Relaxed structures from a DFT study of interstitial K at the 30° Shockley partial in Si (Fd-3m)

They can include metastable forms and reference structures, such as a clean host or a free molecule. Learned potentials proposed many of the starting structures, and made any amorphous part.

The defect in the perfect supercell (KSi576, charge -3), relaxed in r2SCAN:
577
Lattice="20.0042 -18.8602 0 20.0042 18.8602 0 0 0 15.3993" pbc="T T T"
Si 19.997 -16.503 0.001
Si 22.217 -15.72 0.003
Si 15.553 -13.358 0
Si 22.191 -13.361 0.012
Si 17.774 -12.573 0.001
Si 24.402 -12.569 0.028
Si 11.113 -10.214 0
Si 17.776 -10.216 0
Si 24.421 -10.21 0.006
Si 13.335 -9.43 0
Si 19.997 -9.428 0.001
Si 26.633 -9.402 0.025
Si 13.337 -7.074 0
Si 20.001 -7.071 -0.001
Si 26.658 -7.047 0.006
Si 8.893 -6.287 0.001
Si 15.56 -6.29 0
Si 22.222 -6.283 0
Si 28.875 -6.243 0.027
Si 8.893 -3.93 0.001
Si 15.562 -3.934 -0.001
Si 22.225 -3.926 -0.001
Si 28.885 -3.893 0.011
Si 35.568 -3.918 0.001
Si 4.444 -3.149 0.001
Si 11.116 -3.147 0
Si 17.783 -3.145 0
Si 24.446 -3.136 0
Si 31.118 -3.132 0.003
Si 4.438 -0.794 0.001
Si 11.117 -0.79 0
Si 17.786 -0.788 -0.001
Si 24.448 -0.779 -0.001
Si 31.117 -0.776 0.001
Si 37.785 -0.782 0.001
Si -0.002 -0.001 0.002
Si 6.661 -0.015 0.002
Si 13.345 -0.018 0.004
Si 20.007 0.001 -0.001
Si 26.67 0.009 0
Si 33.34 0.006 0.001
Si 6.652 2.34 0.006
Si 13.354 2.337 0.008
Si 20.01 2.358 0
Si 26.672 2.365 -0.001
Si 33.339 2.362 0.001
Si 8.882 3.097 0.015
Si 15.572 3.136 0.002
Si 22.231 3.146 0
Si 28.895 3.148 0
Si 35.561 3.146 0.001
Si 15.587 5.494 0.008
Si 22.234 5.504 0
Si 28.896 5.504 0
Si 17.803 6.287 0.005
Si 24.454 6.291 0
Si 31.117 6.289 0
Si 17.79 8.645 0
Si 24.453 8.648 0
Si 20.01 9.431 0
Si 26.675 9.432 0.001
Si 13.379 9.455 0.015
Si 13.349 11.811 0.005
Si 20.007 11.788 0.001
Si 26.675 11.789 0.001
Si 15.571 12.586 0.002
Si 22.229 12.573 0.001
Si 22.226 14.929 0.001
Si 17.785 15.721 0.001
Si 8.843 5.435 0.077
Si 11.163 8.713 0.077
Si 11.225 6.209 0.181
Si 18.886 -15.717 1.927
Si 18.875 -13.36 1.929
Si 25.537 -13.364 1.936
Si 14.443 -12.573 1.925
Si 21.091 -12.572 1.935
Si 14.445 -10.216 1.924
Si 21.1 -10.214 1.929
Si 27.781 -10.212 1.923
Si 10.003 -9.429 1.925
Si 16.667 -9.432 1.925
Si 23.32 -9.426 1.933
Si 10.004 -7.072 1.925
Si 16.67 -7.075 1.924
Si 23.331 -7.067 1.926
Si 30.004 -7.047 1.935
Si 12.226 -6.289 1.925
Si 18.891 -6.287 1.925
Si 25.55 -6.271 1.933
Si 32.231 -6.276 1.929
Si 5.558 -3.93 1.926
Si 12.227 -3.933 1.925
Si 18.894 -3.93 1.924
Si 25.555 -3.915 1.928
Si 32.229 -3.92 1.927
Si 14.452 -3.153 1.926
Si 7.781 -3.147 1.927
Si 21.115 -3.142 1.924
Si 27.774 -3.121 1.935
Si 34.452 -3.139 1.926
Si 1.109 -0.786 1.926
Si 7.78 -0.79 1.927
Si 14.457 -0.798 1.928
Si 21.118 -0.785 1.923
Si 27.779 -0.768 1.929
Si 34.45 -0.782 1.926
Si 3.332 -0.002 1.927
Si 10.007 -0.016 1.931
Si 16.676 -0.005 1.926
Si 23.338 0.004 1.924
Si 30.004 0.008 1.926
Si 36.672 0.001 1.926
Si 10.008 2.338 1.939
Si 3.327 2.355 1.927
Si 16.681 2.353 1.927
Si 23.342 2.361 1.924
Si 30.005 2.364 1.925
Si 36.669 2.358 1.926
Si 5.548 3.138 1.93
Si 12.242 3.095 1.944
Si 18.902 3.143 1.926
Si 25.562 3.149 1.925
Si 32.227 3.147 1.926
Si 18.91 5.5 1.928
Si 25.565 5.506 1.924
Si 32.226 5.504 1.925
Si 14.5 6.289 1.944
Si 21.128 6.289 1.927
Si 27.786 6.29 1.924
Si 14.471 8.648 1.939
Si 21.122 8.647 1.925
Si 27.786 8.647 1.925
Si 16.69 9.433 1.931
Si 23.343 9.433 1.926
Si 16.677 11.791 1.927
Si 23.341 11.789 1.926
Si 18.898 12.575 1.926
Si 25.563 12.573 1.926
Si 18.895 14.933 1.926
Si 21.117 15.717 1.927
Si 29.999 -9.402 1.96
Si 7.751 6.286 1.961
Si 12.312 5.441 2.052
Si 11.113 -10.215 3.85
Si 24.443 -10.213 3.85
Si 13.334 -9.431 3.849
Si 26.666 -9.426 3.849
Si 13.337 -7.075 3.849
Si 26.667 -7.066 3.85
Si 15.56 -6.293 3.849
Si 15.564 -3.938 3.848
Si 22.224 -3.925 3.85
Si 17.783 -3.146 3.849
Si 17.788 -0.789 3.849
Si 20.008 0 3.849
Si 20.013 2.357 3.849
Si 22.233 3.147 3.849
Si 22.239 5.503 3.849
Si 28.895 5.505 3.85
Si 24.458 6.291 3.849
Si 31.116 6.289 3.85
Si 24.455 8.648 3.849
Si 26.676 9.432 3.85
Si 19.999 -16.503 3.851
Si 22.22 -15.717 3.852
Si 15.549 -13.359 3.851
Si 22.211 -13.359 3.853
Si 17.768 -12.573 3.853
Si 24.431 -12.571 3.856
Si 17.774 -10.216 3.851
Si 19.994 -9.428 3.853
Si 20 -7.071 3.85
Si 8.893 -6.288 3.851
Si 22.221 -6.283 3.851
Si 28.886 -6.27 3.856
Si 8.893 -3.932 3.851
Si 28.89 -3.914 3.853
Si 35.564 -3.927 3.85
Si 11.117 -3.152 3.852
Si 4.447 -3.143 3.851
Si 24.444 -3.134 3.852
Si 31.115 -3.136 3.851
Si 4.446 -0.786 3.85
Si 11.12 -0.797 3.854
Si 24.447 -0.778 3.851
Si 31.115 -0.78 3.85
Si 37.784 -0.785 3.85
Si -0.002 0 3.851
Si 6.668 -0.002 3.851
Si 13.347 -0.023 3.857
Si 26.667 0.013 3.852
Si 33.338 0.003 3.851
Si 13.356 2.329 3.865
Si 6.666 2.355 3.852
Si 26.671 2.368 3.851
Si 33.337 2.36 3.85
Si 8.89 3.137 3.854
Si 15.572 3.137 3.853
Si 28.894 3.148 3.85
Si 35.559 3.144 3.851
Si 8.89 5.495 3.862
Si 15.595 5.496 3.865
Si 11.11 6.29 3.879
Si 17.809 6.288 3.858
Si 11.121 8.649 3.861
Si 17.798 8.646 3.854
Si 13.343 9.435 3.854
Si 20.017 9.433 3.853
Si 13.339 11.793 3.851
Si 20.01 11.79 3.851
Si 26.675 11.789 3.85
Si 15.562 12.576 3.851
Si 22.232 12.575 3.851
Si 22.229 14.933 3.851
Si 17.782 15.718 3.851
Si 18.887 -15.717 5.775
Si 18.881 -13.36 5.774
Si 25.553 -13.359 5.774
Si 14.44 -12.573 5.775
Si 21.1 -12.572 5.774
Si 14.443 -10.216 5.775
Si 21.109 -10.214 5.774
Si 27.78 -10.213 5.773
Si 10.003 -9.43 5.775
Si 16.664 -9.432 5.775
Si 23.331 -9.427 5.774
Si 30.002 -9.424 5.774
Si 10.004 -7.074 5.775
Si 16.669 -7.075 5.774
Si 23.333 -7.069 5.774
Si 30.004 -7.064 5.773
Si 12.227 -6.293 5.775
Si 18.889 -6.286 5.774
Si 25.555 -6.282 5.774
Si 32.228 -6.282 5.774
Si 5.559 -3.928 5.775
Si 12.229 -3.938 5.775
Si 18.893 -3.929 5.774
Si 25.557 -3.923 5.774
Si 32.228 -3.924 5.774
Si 14.454 -3.16 5.775
Si 7.782 -3.145 5.775
Si 21.113 -3.141 5.774
Si 27.777 -3.129 5.774
Si 34.451 -3.141 5.775
Si 1.111 -0.785 5.775
Si 7.782 -0.788 5.775
Si 14.461 -0.808 5.774
Si 21.117 -0.784 5.774
Si 27.779 -0.774 5.774
Si 34.45 -0.784 5.774
Si 3.333 0 5.775
Si 10.006 -0.007 5.775
Si 16.678 -0.007 5.774
Si 23.337 0.007 5.774
Si 30.003 0.006 5.774
Si 36.672 0.001 5.775
Si 3.33 2.358 5.774
Si 10.006 2.35 5.774
Si 16.684 2.351 5.774
Si 23.341 2.363 5.774
Si 30.005 2.363 5.775
Si 36.67 2.358 5.775
Si 5.553 3.143 5.775
Si 12.23 3.134 5.774
Si 18.905 3.141 5.774
Si 32.226 3.146 5.775
Si 25.561 3.152 5.775
Si 12.238 5.495 5.775
Si 18.92 5.499 5.775
Si 25.565 5.508 5.775
Si 32.224 5.503 5.775
Si 7.772 6.289 5.774
Si 14.461 6.288 5.775
Si 21.136 6.29 5.775
Si 27.786 6.29 5.775
Si 14.458 8.646 5.774
Si 21.128 8.647 5.775
Si 27.786 8.647 5.775
Si 16.68 9.432 5.775
Si 23.347 9.433 5.775
Si 16.675 11.79 5.775
Si 23.343 11.791 5.775
Si 18.897 12.575 5.775
Si 25.565 12.575 5.776
Si 18.895 14.933 5.775
Si 21.117 15.718 5.775
Si 19.999 -16.503 7.698
Si 22.22 -15.717 7.698
Si 15.55 -13.359 7.698
Si 22.211 -13.359 7.695
Si 17.768 -12.573 7.697
Si 24.431 -12.571 7.692
Si 11.113 -10.215 7.7
Si 17.774 -10.216 7.698
Si 24.442 -10.213 7.697
Si 13.334 -9.431 7.701
Si 19.994 -9.428 7.696
Si 26.666 -9.426 7.698
Si 13.337 -7.075 7.701
Si 20 -7.071 7.698
Si 26.667 -7.066 7.697
Si 8.893 -6.288 7.7
Si 15.56 -6.293 7.701
Si 22.221 -6.283 7.697
Si 28.886 -6.27 7.691
Si 8.893 -3.932 7.699
Si 15.564 -3.938 7.7
Si 22.224 -3.925 7.698
Si 28.89 -3.914 7.695
Si 35.564 -3.926 7.699
Si 11.117 -3.152 7.698
Si 4.447 -3.143 7.7
Si 17.784 -3.146 7.7
Si 24.444 -3.134 7.696
Si 31.115 -3.136 7.697
Si 4.446 -0.786 7.699
Si 11.12 -0.798 7.694
Si 17.788 -0.789 7.699
Si 24.448 -0.778 7.697
Si 31.115 -0.779 7.698
Si 37.784 -0.785 7.699
Si -0.002 0 7.699
Si 6.669 -0.002 7.699
Si 13.347 -0.023 7.692
Si 20.008 0 7.7
Si 26.667 0.013 7.697
Si 33.338 0.003 7.699
Si 13.356 2.329 7.683
Si 6.666 2.355 7.697
Si 20.012 2.357 7.7
Si 26.671 2.368 7.699
Si 33.337 2.36 7.699
Si 8.89 3.137 7.695
Si 15.572 3.137 7.696
Si 22.232 3.147 7.7
Si 28.894 3.148 7.7
Si 35.559 3.144 7.699
Si 8.889 5.495 7.686
Si 15.594 5.496 7.684
Si 22.239 5.504 7.701
Si 28.895 5.505 7.7
Si 11.11 6.29 7.67
Si 17.809 6.288 7.692
Si 24.457 6.291 7.701
Si 31.116 6.289 7.7
Si 11.12 8.65 7.685
Si 17.798 8.646 7.694
Si 24.455 8.648 7.701
Si 13.343 9.435 7.695
Si 20.016 9.433 7.698
Si 26.676 9.432 7.701
Si 13.339 11.793 7.697
Si 20.01 11.79 7.699
Si 26.675 11.788 7.7
Si 15.562 12.576 7.699
Si 22.232 12.576 7.7
Si 22.23 14.933 7.699
Si 17.782 15.718 7.699
Si 12.311 5.441 9.496
Si 18.887 -15.717 9.623
Si 18.876 -13.36 9.62
Si 25.537 -13.364 9.612
Si 14.443 -12.573 9.625
Si 21.091 -12.572 9.613
Si 14.445 -10.216 9.625
Si 21.101 -10.214 9.619
Si 27.78 -10.212 9.623
Si 10.003 -9.429 9.626
Si 16.667 -9.432 9.624
Si 23.32 -9.425 9.615
Si 29.998 -9.402 9.587
Si 10.004 -7.072 9.625
Si 16.67 -7.075 9.625
Si 23.331 -7.067 9.621
Si 30.004 -7.047 9.612
Si 12.226 -6.289 9.625
Si 18.891 -6.287 9.624
Si 25.55 -6.271 9.615
Si 32.231 -6.275 9.619
Si 5.558 -3.93 9.624
Si 12.228 -3.932 9.625
Si 18.894 -3.93 9.624
Si 25.555 -3.915 9.619
Si 32.229 -3.919 9.621
Si 14.452 -3.153 9.623
Si 7.781 -3.147 9.624
Si 21.115 -3.142 9.624
Si 27.774 -3.12 9.613
Si 34.452 -3.138 9.623
Si 1.109 -0.786 9.624
Si 7.78 -0.791 9.622
Si 14.457 -0.798 9.62
Si 21.118 -0.784 9.624
Si 27.779 -0.768 9.62
Si 34.45 -0.781 9.623
Si 3.332 -0.002 9.624
Si 10.008 -0.016 9.618
Si 16.676 -0.005 9.623
Si 23.338 0.004 9.624
Si 30.004 0.008 9.623
Si 36.672 0.002 9.624
Si 10.008 2.339 9.609
Si 3.327 2.355 9.622
Si 16.681 2.353 9.621
Si 23.341 2.362 9.625
Si 30.005 2.364 9.624
Si 36.669 2.358 9.623
Si 5.548 3.138 9.62
Si 12.242 3.095 9.605
Si 18.901 3.143 9.623
Si 25.562 3.15 9.625
Si 32.227 3.147 9.624
Si 18.91 5.5 9.621
Si 25.565 5.506 9.626
Si 32.227 5.504 9.625
Si 7.75 6.286 9.587
Si 14.499 6.289 9.606
Si 21.128 6.289 9.624
Si 27.786 6.29 9.626
Si 14.471 8.649 9.609
Si 21.122 8.647 9.625
Si 27.786 8.647 9.626
Si 16.69 9.433 9.618
Si 23.343 9.433 9.626
Si 16.676 11.791 9.622
Si 23.341 11.789 9.625
Si 18.898 12.576 9.624
Si 25.564 12.573 9.625
Si 18.895 14.933 9.624
Si 21.117 15.717 9.624
Si 11.223 6.209 11.369
Si 19.997 -16.503 11.548
Si 22.217 -15.72 11.546
Si 15.554 -13.358 11.549
Si 22.191 -13.361 11.536
Si 17.774 -12.573 11.549
Si 24.402 -12.569 11.521
Si 17.776 -10.216 11.549
Si 24.421 -10.21 11.541
Si 13.335 -9.431 11.55
Si 19.997 -9.429 11.548
Si 26.633 -9.402 11.522
Si 13.337 -7.074 11.55
Si 20.001 -7.071 11.548
Si 26.658 -7.047 11.54
Si 15.56 -6.29 11.55
Si 22.222 -6.283 11.548
Si 28.875 -6.243 11.521
Si 8.893 -3.93 11.549
Si 15.562 -3.934 11.549
Si 22.225 -3.926 11.548
Si 28.885 -3.893 11.537
Si 35.568 -3.919 11.548
Si 4.444 -3.149 11.549
Si 11.116 -3.147 11.55
Si 17.783 -3.145 11.549
Si 24.446 -3.136 11.548
Si 31.117 -3.132 11.546
Si 4.439 -0.794 11.549
Si 11.117 -0.79 11.549
Si 17.786 -0.788 11.549
Si 24.448 -0.779 11.549
Si 31.117 -0.776 11.548
Si 37.785 -0.782 11.548
Si -0.003 -0.001 11.549
Si 6.662 -0.015 11.548
Si 13.345 -0.017 11.545
Si 20.007 0.001 11.549
Si 26.67 0.009 11.549
Si 33.34 0.006 11.548
Si 6.652 2.34 11.543
Si 13.355 2.336 11.539
Si 20.01 2.358 11.549
Si 26.672 2.365 11.55
Si 33.339 2.362 11.549
Si 8.882 3.097 11.534
Si 15.572 3.136 11.547
Si 22.231 3.146 11.55
Si 28.895 3.148 11.55
Si 35.561 3.145 11.549
Si 8.842 5.435 11.47
Si 15.587 5.494 11.54
Si 22.234 5.504 11.55
Si 17.803 6.287 11.545
Si 17.789 8.645 11.549
Si 11.162 8.713 11.47
Si 13.378 9.455 11.533
Si 13.348 11.811 11.543
Si 20.007 11.788 11.549
Si 15.571 12.585 11.548
Si 22.229 12.572 11.55
Si 22.226 14.929 11.549
Si 17.785 15.721 11.549
Si 11.114 -10.215 11.55
Si 8.893 -6.287 11.55
Si 28.896 5.504 11.55
Si 24.454 6.291 11.55
Si 31.117 6.289 11.55
Si 24.453 8.648 11.55
Si 20.01 9.431 11.55
Si 26.675 9.432 11.55
Si 26.674 11.789 11.55
Si 18.89 -15.714 13.475
Si 18.883 -13.358 13.474
Si 25.396 -13.416 13.473
Si 14.444 -12.573 13.474
Si 21.102 -12.57 13.474
Si 14.445 -10.216 13.474
Si 21.105 -10.213 13.474
Si 27.685 -10.146 13.473
Si 10.003 -9.429 13.475
Si 16.667 -9.431 13.474
Si 23.324 -9.424 13.474
Si 30.004 -9.198 13.474
Si 10.004 -7.072 13.475
Si 16.67 -7.074 13.474
Si 23.331 -7.067 13.473
Si 30.006 -6.897 13.473
Si 12.226 -6.288 13.475
Si 18.891 -6.287 13.474
Si 25.551 -6.275 13.473
Si 32.262 -6.244 13.473
Si 5.558 -3.929 13.475
Si 12.227 -3.932 13.474
Si 18.894 -3.929 13.474
Si 25.556 -3.918 13.473
Si 32.243 -3.894 13.474
Si 7.781 -3.145 13.475
Si 14.451 -3.15 13.474
Si 21.115 -3.141 13.474
Si 27.777 -3.13 13.474
Si 34.465 -3.123 13.475
Si 1.101 -0.795 13.475
Si 7.78 -0.788 13.474
Si 14.454 -0.794 13.474
Si 21.117 -0.784 13.474
Si 27.781 -0.774 13.474
Si 34.456 -0.771 13.474
Si 3.321 -0.018 13.474
Si 10.005 -0.004 13.475
Si 16.675 -0.004 13.474
Si 23.338 0.005 13.474
Si 30.005 0.006 13.474
Si 36.678 0.008 13.474
Si 3.307 2.334 13.474
Si 10.005 2.355 13.473
Si 16.68 2.354 13.474
Si 23.341 2.362 13.474
Si 30.006 2.363 13.474
Si 36.673 2.363 13.474
Si 5.528 3.098 13.475
Si 12.247 3.097 13.474
Si 18.9 3.143 13.474
Si 25.561 3.149 13.475
Si 32.228 3.146 13.475
Si 12.322 5.435 13.474
Si 18.905 5.501 13.474
Si 25.564 5.506 13.475
Si 32.227 5.503 13.474
Si 7.558 6.212 13.473
Si 14.5 6.284 13.474
Si 21.124 6.289 13.475
Si 27.785 6.29 13.475
K 9.998 7.076 13.474
Si 14.453 8.645 13.473
Si 21.121 8.646 13.475
Si 27.785 8.647 13.475
Si 16.675 9.43 13.474
Si 23.342 9.432 13.475
Si 16.673 11.789 13.474
Si 23.341 11.789 13.475
Si 18.895 12.572 13.475
Si 25.563 12.574 13.475
Si 18.89 14.929 13.474
Si 21.112 15.71 13.475
